Relaxed point defects in LaPd2Ga (Pna21)

Each is one defect in a periodic cell, named by the atoms that it adds and removes. Nearby atoms may have rearranged, and its site needn't be the most stable one. Unless it was free, the lattice is the bulk crystal's, which may come from another functional.

One Ga vacancy (Ga15La16Pd32), relaxed in r2SCAN:
63
Lattice="0 11.8396 0 7.6016 5.9198 -7.0647 -15.2032 -23.6792 0" pbc="T T T"
La 4.012 7.989 -7.055
La -7.427 -10.922 -6.985
La 0.188 0.891 -6.981
Pd -6.339 -14.125 -5.871
Pd -2.462 -6.589 -5.865
Pd 1.287 -2.228 -5.859
Pd -2.594 -0.787 -5.852
Pd 5.158 5.264 -5.86
Pd 5.077 11.085 -5.887
Pd -6.305 -8.093 -5.838
Pd 1.302 3.676 -5.842
Pd -8.941 -15.216 -5.077
Pd -5.173 -11.518 -5.07
Pd -8.89 -9.098 -5.065
Pd -5.102 -5.465 -5.11
Pd -1.312 -3.343 -5.076
Pd 2.516 0.336 -5.079
Pd -1.336 2.627 -5.071
Pd 2.501 6.249 -5.087
Ga -10.339 -10.953 -3.915
Ga -2.876 0.845 -3.879
Ga 0.965 2.041 -3.864
Ga 0.99 7.988 -3.873
Ga -10.456 -16.893 -3.822
Ga -6.682 -9.73 -3.831
Ga -2.849 -5.029 -3.832
La -3.998 -8.002 -3.591
La -4.176 -2.159 -3.551
La 3.637 3.831 -3.571
La -7.787 -12.9 -3.517
La -7.618 -6.493 -3.509
La -0.264 -0.94 -3.53
La -0.181 5.038 -3.543
La 3.611 9.796 -3.509
Pd -8.96 -15.52 -2.276
Pd -12.663 -11.131 -2.338
Pd -8.91 -9.522 -2.33
Pd -5.103 -5.148 -2.329
Pd -1.268 -3.703 -2.315
Pd -5.107 0.732 -2.335
Pd -1.325 2.233 -2.335
Pd 2.492 6.615 -2.327
Pd -10.047 -12.141 -1.564
Pd -6.295 -8.485 -1.566
Pd -10.081 -6.332 -1.554
Pd -2.526 -0.35 -1.561
Pd 1.312 3.284 -1.584
Pd -2.475 5.524 -1.563
Pd -6.309 -2.696 -1.511
Pd 1.333 9.201 -1.53
Ga -4.782 -6.794 -0.354
Ga -0.96 9.793 -0.362
Ga -12.414 -18.665 -0.342
Ga -12.333 -12.732 -0.329
Ga -8.556 -7.977 -0.31
Ga -8.572 -2.056 -0.32
Ga -4.773 -0.899 -0.347
Ga -0.941 3.826 -0.322
La -14.969 -22.797 -0.07
La -11.19 -15.746 -0.025
La -7.382 -10.918 -0.036
La -11.202 -9.754 -0.011
La -3.556 -3.867 -0.019
